Relaxed point defects in Y6Pd7 (R-3)

Each is one defect in a periodic cell, named by the atoms that it adds and removes. Nearby atoms may have rearranged, and its site needn't be the most stable one. Unless it was free, the lattice is the bulk crystal's, which may come from another functional.

One interstitial H atom (HPd7Y6), relaxed in r2SCAN with the lattice free:
14
Lattice="-0.1215 0.0931 5.9564 5.9684 -3.6119 9.7323 6.4203 3.6875 -10.0016" pbc="T T T"
Pd 6.34 3.642 -7.002
Y 4.733 1.81 -2.641
Y 10.27 0.561 -1.491
Pd 4.133 1.4 0.137
Y 7.015 1.422 0.431
Y 2.12 -0.335 1.217
Pd 9.441 0.609 1.633
Pd 4.98 -0.537 2.05
Pd 7.262 0.844 3.519
Pd 2.846 -0.435 4.082
Y 5.314 -1.377 5.189
Pd 8.178 -1.07 5.54
Y 7.422 -1.674 8.364
H 6.041 -2.925 9.744
